Relaxed crystal structures

MnPd2H (I-4m2), relaxed in r2SCAN:
{"group": "I-4m2", "cell": {"a": 2.935, "c": 11.231}, "sites": [["Mn", "2a", 0, 0, 0], ["H", "2c", 0, 0.5, 0.25], ["Pd", "4e", 0, 0, 0.3489]]}

MnRh2H (I-4m2), relaxed in r2SCAN:
{"group": "I-4m2", "cell": {"a": 2.826, "c": 11.189}, "sites": [["Mn", "2a", 0, 0, 0], ["H", "2c", 0, 0.5, 0.25], ["Rh", "4e", 0, 0, 0.3491]]}

Mn2RhH (I-4m2), relaxed in r2SCAN:
{"group": "I-4m2", "cell": {"a": 2.797, "c": 11.732}, "sites": [["Rh", "2a", 0, 0, 0], ["H", "2c", 0, 0.5, 0.25], ["Mn", "4e", 0, 0, 0.3518]]}

Mn2AuH (I-4m2), relaxed in r2SCAN:
{"group": "I-4m2", "cell": {"a": 3.053, "c": 10.826}, "sites": [["Au", "2a", 0, 0, 0], ["H", "2c", 0, 0.5, 0.25], ["Mn", "4e", 0, 0, 0.3391]]}

Mn2PdH (I-4m2), relaxed in r2SCAN:
{"group": "I-4m2", "cell": {"a": 2.97, "c": 10.859}, "sites": [["Pd", "2a", 0, 0, 0], ["H", "2c", 0, 0.5, 0.25], ["Mn", "4e", 0, 0, 0.344]]}

Mn2ZnH (I-4m2), relaxed in r2SCAN:
{"group": "I-4m2", "cell": {"a": 3.016, "c": 10.008}, "sites": [["Zn", "2a", 0, 0, 0], ["H", "2c", 0, 0.5, 0.25], ["Mn", "4e", 0, 0, 0.3436]]}

MgMn2H (I-4m2), relaxed in r2SCAN:
{"group": "I-4m2", "cell": {"a": 3.242, "c": 10.089}, "sites": [["Mg", "2a", 0, 0, 0], ["H", "2c", 0, 0.5, 0.25], ["Mn", "4e", 0, 0, 0.3312]]}

Mn2AlH (I-4m2), relaxed in r2SCAN:
{"group": "I-4m2", "cell": {"a": 2.799, "c": 11.433}, "sites": [["Al", "2a", 0, 0, 0], ["H", "2c", 0, 0.5, 0.25], ["Mn", "4e", 0, 0, 0.3446]]}
